Relaxed structures from a DFT study of cyclo[CH2CH2CH2CH2CHCH] adsorbed on N/Ti-terminated TiN(100)

They can include metastable forms and reference structures, such as a clean host or a free molecule. Learned potentials proposed many of the starting structures, and made any amorphous part.

A slab (C6H10N48Ti48), relaxed in rev-vdW-DF2 with the first 48 atoms held:
112
Lattice="10.7848 0 0 -4.148 9.9552 0 0 0 25" pbc="T T F"
N 0.01 0 6
Ti 2.084 0.415 6
N 4.158 0.83 6
Ti 6.232 1.244 6
N 8.306 1.659 6
Ti -0.405 2.074 6
N 1.669 2.489 6
Ti 3.743 2.904 6
N 5.817 3.318 6
Ti 7.891 3.733 6
N -0.82 4.148 6
Ti 1.254 4.563 6
N 3.328 4.978 6
Ti 5.402 5.392 6
N 7.476 5.807 6
Ti -1.234 6.222 6
N 0.84 6.637 6
Ti 2.914 7.052 6
N 4.988 7.466 6
Ti 7.062 7.881 6
N -1.649 8.296 6
Ti 0.425 8.711 6
N 2.499 9.126 6
Ti 4.573 9.54 6
Ti 0.01 0 8.115
N 2.084 0.415 8.115
Ti 4.158 0.83 8.115
N 6.232 1.244 8.115
Ti 8.306 1.659 8.115
N -0.405 2.074 8.115
Ti 1.669 2.489 8.115
N 3.743 2.904 8.115
Ti 5.817 3.318 8.115
N 7.891 3.733 8.115
Ti -0.82 4.148 8.115
N 1.254 4.563 8.115
Ti 3.328 4.978 8.115
N 5.402 5.392 8.115
Ti 7.476 5.807 8.115
N -1.234 6.222 8.115
Ti 0.84 6.637 8.115
N 2.914 7.052 8.115
Ti 4.988 7.466 8.115
N 7.062 7.881 8.115
Ti -1.649 8.296 8.115
N 0.425 8.711 8.115
Ti 2.499 9.126 8.115
N 4.573 9.54 8.115
N 0.011 -0.001 10.239
Ti 2.083 0.399 10.231
N 4.158 0.829 10.242
Ti 6.235 1.246 10.221
N 8.306 1.659 10.242
Ti -0.407 2.068 10.22
N 1.669 2.487 10.242
Ti 3.744 2.907 10.221
N 5.818 3.318 10.242
Ti 7.891 3.729 10.221
N -0.82 4.15 10.244
Ti 1.256 4.567 10.22
N 3.328 4.978 10.242
Ti 5.4 5.39 10.222
N 7.477 5.807 10.241
Ti -1.235 6.238 10.232
N 0.839 6.637 10.243
Ti 2.91 7.048 10.22
N 4.989 7.467 10.242
Ti 7.075 7.888 10.23
N -1.65 8.296 10.249
Ti 0.411 8.704 10.23
N 2.497 9.125 10.244
Ti 4.578 9.544 10.222
Ti 0.005 0.001 12.236
Ti 4.162 0.833 12.231
Ti 8.306 1.659 12.237
Ti 1.669 2.491 12.232
Ti 5.817 3.318 12.236
Ti -0.819 4.146 12.234
Ti 3.329 4.977 12.237
Ti 7.475 5.803 12.232
Ti 0.844 6.635 12.235
Ti 4.985 7.464 12.232
Ti 2.501 9.126 12.235
Ti -1.652 8.303 12.296
N 2.082 0.424 12.374
N 6.232 1.244 12.389
N -0.405 2.075 12.389
N 3.743 2.903 12.391
N 7.891 3.733 12.389
N 1.255 4.562 12.388
N 5.403 5.392 12.391
N -1.233 6.21 12.379
N 2.915 7.051 12.388
N 7.056 7.88 12.374
N 0.433 8.711 12.387
N 4.57 9.539 12.389
H 6.518 9.461 14.692
H 7.111 6.805 14.781
H -1.007 6.98 14.908
H 1.804 1 14.976
H -0.441 9.328 14.956
C -1.769 7.709 15.197
C -1.46 9.021 15.212
C 1.729 0.132 15.654
C 7.69 7.168 15.655
C -3.859 9.577 15.718
H 10.426 0.355 16.223
H 7.859 6.28 16.288
C 6.858 8.214 16.41
H 5.815 7.874 16.5
H 2.042 0.5 16.65
H 7.25 8.318 17.437

A slab (C6H10N48Ti48), relaxed in rev-vdW-DF2 with the first 48 atoms held:
112
Lattice="10.7848 0 0 -4.148 9.9552 0 0 0 25" pbc="T T F"
N 0.01 0 6
Ti 2.084 0.415 6
N 4.158 0.83 6
Ti 6.232 1.244 6
N 8.306 1.659 6
Ti -0.405 2.074 6
N 1.669 2.489 6
Ti 3.743 2.904 6
N 5.817 3.318 6
Ti 7.891 3.733 6
N -0.82 4.148 6
Ti 1.254 4.563 6
N 3.328 4.978 6
Ti 5.402 5.392 6
N 7.476 5.807 6
Ti -1.234 6.222 6
N 0.84 6.637 6
Ti 2.914 7.052 6
N 4.988 7.466 6
Ti 7.062 7.881 6
N -1.649 8.296 6
Ti 0.425 8.711 6
N 2.499 9.126 6
Ti 4.573 9.54 6
Ti 0.01 0 8.115
N 2.084 0.415 8.115
Ti 4.158 0.83 8.115
N 6.232 1.244 8.115
Ti 8.306 1.659 8.115
N -0.405 2.074 8.115
Ti 1.669 2.489 8.115
N 3.743 2.904 8.115
Ti 5.817 3.318 8.115
N 7.891 3.733 8.115
Ti -0.82 4.148 8.115
N 1.254 4.563 8.115
Ti 3.328 4.978 8.115
N 5.402 5.392 8.115
Ti 7.476 5.807 8.115
N -1.234 6.222 8.115
Ti 0.84 6.637 8.115
N 2.914 7.052 8.115
Ti 4.988 7.466 8.115
N 7.062 7.881 8.115
Ti -1.649 8.296 8.115
N 0.425 8.711 8.115
Ti 2.499 9.126 8.115
N 4.573 9.54 8.115
N 0.01 0.001 10.241
Ti 2.086 0.429 10.231
N 4.157 0.83 10.239
Ti 6.227 1.24 10.22
N 8.308 1.66 10.244
Ti -0.39 2.08 10.232
N 1.67 2.488 10.249
Ti 3.73 2.896 10.231
N 5.816 3.318 10.241
Ti 7.895 3.737 10.22
N -0.818 4.147 10.243
Ti 1.254 4.548 10.231
N 3.328 4.977 10.242
Ti 5.405 5.395 10.221
N 7.477 5.807 10.242
Ti -1.236 6.217 10.22
N 0.84 6.635 10.244
Ti 2.914 7.056 10.221
N 4.987 7.467 10.242
Ti 7.06 7.878 10.222
N -1.649 8.298 10.242
Ti 0.427 8.717 10.222
N 2.498 9.126 10.242
Ti 4.569 9.538 10.221
Ti 4.162 0.827 12.238
Ti 8.304 1.659 12.234
Ti 5.819 3.32 12.231
Ti -0.823 4.151 12.236
Ti 3.33 4.983 12.231
Ti 7.476 5.808 12.237
Ti 0.839 6.639 12.235
Ti 4.988 7.467 12.236
Ti -1.649 8.294 12.232
Ti 2.499 9.125 12.237
Ti -4.142 9.952 12.231
Ti 1.676 2.485 12.296
N 2.085 0.408 12.374
N 6.234 1.246 12.388
N -0.416 2.072 12.381
N 3.753 2.905 12.373
N 7.89 3.734 12.388
N 1.252 4.572 12.387
N 5.402 5.392 12.391
N -1.235 6.223 12.388
N 2.914 7.052 12.389
N 7.062 7.882 12.391
N 0.425 8.708 12.39
N 4.573 9.541 12.389
H 3.988 0.754 14.701
H -2.752 9.89 14.83
H 0.214 2.322 14.936
H 1.959 3.994 14.948
H 4.323 3.165 14.96
C 1.229 2.034 15.226
C 2.207 2.962 15.218
C 1.433 0.622 15.699
C 3.897 1.172 15.726
C 3.616 2.672 15.65
H 4.866 0.983 16.214
H 0.588 0.331 16.346
C 2.763 0.437 16.441
H -1.153 9.32 16.541
H 3.789 3.136 16.64
H 2.67 0.841 17.465

A slab (C6H10N48Ti48), relaxed in rev-vdW-DF2 with the first 48 atoms held:
112
Lattice="10.7848 0 0 -4.148 9.9552 0 0 0 25" pbc="T T F"
N 0.01 0 6
Ti 2.084 0.415 6
N 4.158 0.83 6
Ti 6.232 1.244 6
N 8.306 1.659 6
Ti -0.405 2.074 6
N 1.669 2.489 6
Ti 3.743 2.904 6
N 5.817 3.318 6
Ti 7.891 3.733 6
N -0.82 4.148 6
Ti 1.254 4.563 6
N 3.328 4.978 6
Ti 5.402 5.392 6
N 7.476 5.807 6
Ti -1.234 6.222 6
N 0.84 6.637 6
Ti 2.914 7.052 6
N 4.988 7.466 6
Ti 7.062 7.881 6
N -1.649 8.296 6
Ti 0.425 8.711 6
N 2.499 9.126 6
Ti 4.573 9.54 6
Ti 0.01 0 8.115
N 2.084 0.415 8.115
Ti 4.158 0.83 8.115
N 6.232 1.244 8.115
Ti 8.306 1.659 8.115
N -0.405 2.074 8.115
Ti 1.669 2.489 8.115
N 3.743 2.904 8.115
Ti 5.817 3.318 8.115
N 7.891 3.733 8.115
Ti -0.82 4.148 8.115
N 1.254 4.563 8.115
Ti 3.328 4.978 8.115
N 5.402 5.392 8.115
Ti 7.476 5.807 8.115
N -1.234 6.222 8.115
Ti 0.84 6.637 8.115
N 2.914 7.052 8.115
Ti 4.988 7.466 8.115
N 7.062 7.881 8.115
Ti -1.649 8.296 8.115
N 0.425 8.711 8.115
Ti 2.499 9.126 8.115
N 4.573 9.54 8.115
N 0.011 -0.001 10.24
Ti 2.084 0.4 10.231
N 4.158 0.829 10.243
Ti 6.235 1.246 10.221
N 8.307 1.659 10.242
Ti -0.406 2.069 10.221
N 1.669 2.487 10.243
Ti 3.744 2.907 10.221
N 5.817 3.318 10.242
Ti 7.89 3.729 10.221
N -0.82 4.15 10.242
Ti 1.256 4.568 10.22
N 3.328 4.978 10.242
Ti 5.4 5.391 10.222
N 7.476 5.807 10.24
Ti -1.235 6.237 10.231
N 0.839 6.638 10.242
Ti 2.911 7.05 10.22
N 4.989 7.467 10.241
Ti 7.074 7.887 10.228
N -1.649 8.296 10.248
Ti 0.413 8.706 10.23
N 2.497 9.125 10.244
Ti 4.577 9.543 10.223
Ti 0.008 0.002 12.235
Ti 4.162 0.833 12.233
Ti 8.306 1.66 12.238
Ti 1.669 2.492 12.233
Ti 5.817 3.319 12.237
Ti -0.819 4.147 12.233
Ti 3.329 4.978 12.237
Ti 7.474 5.803 12.23
Ti 0.843 6.635 12.234
Ti 4.985 7.466 12.232
Ti 2.501 9.126 12.236
Ti -1.653 8.291 12.293
N 2.082 0.427 12.375
N 6.232 1.245 12.389
N -0.404 2.076 12.389
N 3.744 2.904 12.389
N 7.891 3.733 12.39
N 1.254 4.563 12.389
N 5.402 5.393 12.391
N -1.233 6.213 12.374
N 2.914 7.052 12.389
N 7.057 7.878 12.372
N 0.431 8.715 12.391
N 4.572 9.539 12.391
H 6.36 7.271 14.814
H -2.191 5.755 14.866
H -0.3 7.684 14.943
H -4.011 9.652 14.872
H -1.489 9.787 14.888
C -1.36 7.703 15.216
C -2.022 8.875 15.174
C -3.454 9.029 15.602
C -1.979 6.43 15.721
C 6.623 7.687 15.804
H -1.239 5.884 16.331
H 5.679 7.833 16.353
C 7.529 6.69 16.528
H -3.476 9.621 16.537
H 6.995 5.745 16.709
H 7.803 7.098 17.517

A slab (C6H10N48Ti48), relaxed in rev-vdW-DF2 with the first 48 atoms held:
112
Lattice="10.7848 0 0 -4.148 9.9552 0 0 0 25" pbc="T T F"
N 0.01 0 6
Ti 2.084 0.415 6
N 4.158 0.83 6
Ti 6.232 1.244 6
N 8.306 1.659 6
Ti -0.405 2.074 6
N 1.669 2.489 6
Ti 3.743 2.904 6
N 5.817 3.318 6
Ti 7.891 3.733 6
N -0.82 4.148 6
Ti 1.254 4.563 6
N 3.328 4.978 6
Ti 5.402 5.392 6
N 7.476 5.807 6
Ti -1.234 6.222 6
N 0.84 6.637 6
Ti 2.914 7.052 6
N 4.988 7.466 6
Ti 7.062 7.881 6
N -1.649 8.296 6
Ti 0.425 8.711 6
N 2.499 9.126 6
Ti 4.573 9.54 6
Ti 0.01 0 8.115
N 2.084 0.415 8.115
Ti 4.158 0.83 8.115
N 6.232 1.244 8.115
Ti 8.306 1.659 8.115
N -0.405 2.074 8.115
Ti 1.669 2.489 8.115
N 3.743 2.904 8.115
Ti 5.817 3.318 8.115
N 7.891 3.733 8.115
Ti -0.82 4.148 8.115
N 1.254 4.563 8.115
Ti 3.328 4.978 8.115
N 5.402 5.392 8.115
Ti 7.476 5.807 8.115
N -1.234 6.222 8.115
Ti 0.84 6.637 8.115
N 2.914 7.052 8.115
Ti 4.988 7.466 8.115
N 7.062 7.881 8.115
Ti -1.649 8.296 8.115
N 0.425 8.711 8.115
Ti 2.499 9.126 8.115
N 4.573 9.54 8.115
N 0.012 0.001 10.242
Ti 2.098 0.419 10.231
N 4.158 0.829 10.249
Ti 6.217 1.238 10.232
N 8.304 1.658 10.243
Ti -0.401 2.076 10.22
N 1.67 2.488 10.242
Ti 3.743 2.89 10.23
N 5.817 3.318 10.243
Ti 7.894 3.735 10.22
N -0.819 4.148 10.242
Ti 1.253 4.559 10.22
N 3.329 4.976 10.244
Ti 5.403 5.396 10.221
N 7.476 5.807 10.242
Ti -1.235 6.22 10.222
N 0.84 6.639 10.242
Ti 2.915 7.056 10.221
N 4.987 7.467 10.242
Ti 7.06 7.879 10.222
N -1.649 8.296 10.239
Ti 0.424 8.724 10.23
N 2.498 9.127 10.24
Ti 4.569 9.537 10.22
Ti 0.008 -0.001 12.232
Ti 8.309 1.66 12.234
Ti 1.666 2.493 12.233
Ti 5.819 3.322 12.233
Ti -0.82 4.148 12.237
Ti 3.329 4.98 12.236
Ti 7.477 5.807 12.236
Ti 0.841 6.633 12.231
Ti 4.988 7.466 12.237
Ti -1.65 8.291 12.234
Ti 2.503 9.124 12.234
Ti 4.151 0.827 12.294
N 2.075 0.411 12.375
N 6.243 1.247 12.379
N -0.405 2.074 12.39
N 3.744 2.912 12.388
N 7.891 3.733 12.389
N 1.255 4.564 12.389
N 5.403 5.393 12.389
N -1.233 6.22 12.389
N 2.914 7.051 12.39
N 7.061 7.881 12.39
N 0.425 8.704 12.374
N 4.574 9.541 12.388
H -1.066 8.134 14.698
H 1.569 8.821 14.773
H 5.449 1.525 14.906
H 1.524 0.048 14.989
H 3.083 2.007 14.964
C 4.749 0.737 15.197
C 3.428 0.999 15.218
C 1.191 9.386 15.65
C 2.398 0.002 15.664
C -1.19 8.536 15.725
H -1.897 7.864 16.234
H 2.076 9.585 16.278
C 0.179 8.517 16.409
H 0.557 7.486 16.495
H 2.023 0.302 16.661
H 0.068 8.904 17.437

A slab (C6H10N48Ti48), relaxed in rev-vdW-DF2 with the first 48 atoms held:
112
Lattice="10.7848 0 0 -4.148 9.9552 0 0 0 25" pbc="T T F"
N 0.01 0 6
Ti 2.084 0.415 6
N 4.158 0.83 6
Ti 6.232 1.244 6
N 8.306 1.659 6
Ti -0.405 2.074 6
N 1.669 2.489 6
Ti 3.743 2.904 6
N 5.817 3.318 6
Ti 7.891 3.733 6
N -0.82 4.148 6
Ti 1.254 4.563 6
N 3.328 4.978 6
Ti 5.402 5.392 6
N 7.476 5.807 6
Ti -1.234 6.222 6
N 0.84 6.637 6
Ti 2.914 7.052 6
N 4.988 7.466 6
Ti 7.062 7.881 6
N -1.649 8.296 6
Ti 0.425 8.711 6
N 2.499 9.126 6
Ti 4.573 9.54 6
Ti 0.01 0 8.115
N 2.084 0.415 8.115
Ti 4.158 0.83 8.115
N 6.232 1.244 8.115
Ti 8.306 1.659 8.115
N -0.405 2.074 8.115
Ti 1.669 2.489 8.115
N 3.743 2.904 8.115
Ti 5.817 3.318 8.115
N 7.891 3.733 8.115
Ti -0.82 4.148 8.115
N 1.254 4.563 8.115
Ti 3.328 4.978 8.115
N 5.402 5.392 8.115
Ti 7.476 5.807 8.115
N -1.234 6.222 8.115
Ti 0.84 6.637 8.115
N 2.914 7.052 8.115
Ti 4.988 7.466 8.115
N 7.062 7.881 8.115
Ti -1.649 8.296 8.115
N 0.425 8.711 8.115
Ti 2.499 9.126 8.115
N 4.573 9.54 8.115
N 0.011 -0.001 10.242
Ti 2.083 0.409 10.221
N 4.158 0.827 10.243
Ti 6.233 1.248 10.221
N 8.306 1.659 10.242
Ti -0.406 2.07 10.221
N 1.669 2.49 10.242
Ti 3.745 2.909 10.22
N 5.817 3.319 10.242
Ti 7.889 3.731 10.222
N -0.82 4.148 10.239
Ti 1.253 4.578 10.23
N 3.328 4.979 10.242
Ti 5.399 5.39 10.221
N 7.478 5.808 10.241
Ti -1.222 6.227 10.227
N 0.839 6.637 10.248
Ti 2.902 7.046 10.23
N 4.986 7.466 10.245
Ti 7.066 7.884 10.223
N -1.648 8.295 10.239
Ti 0.425 8.695 10.231
N 2.499 9.125 10.243
Ti 4.576 9.542 10.221
Ti 0.01 0 12.238
Ti 4.158 0.832 12.234
Ti 8.306 1.659 12.237
Ti 1.67 2.487 12.233
Ti 5.818 3.318 12.237
Ti -0.822 4.143 12.23
Ti 3.333 4.976 12.234
Ti 7.474 5.807 12.232
Ti 4.99 7.467 12.237
Ti -1.651 8.298 12.234
Ti 2.502 9.128 12.233
Ti 0.836 6.631 12.292
N 2.084 0.416 12.389
N 6.232 1.244 12.389
N -0.405 2.073 12.39
N 3.743 2.903 12.389
N 7.892 3.733 12.391
N 1.256 4.552 12.374
N 5.403 5.392 12.389
N -1.239 6.219 12.372
N 2.919 7.054 12.393
N 7.061 7.88 12.391
N 0.423 8.722 12.376
N 4.573 9.54 12.389
H 0.071 4.115 14.833
H -2.029 5.812 14.786
H 2.119 5.879 14.948
H 1.11 8.076 14.904
H -1.413 8.151 14.86
C 1.062 5.985 15.21
C 0.5 7.208 15.173
C -0.919 7.476 15.59
C 0.333 4.763 15.695
C -1.738 6.197 15.78
H 1.02 4.149 16.302
H -2.668 6.418 16.327
C -0.922 5.121 16.498
H -0.9 8.064 16.528
H -1.533 4.221 16.665
H -0.619 5.493 17.493
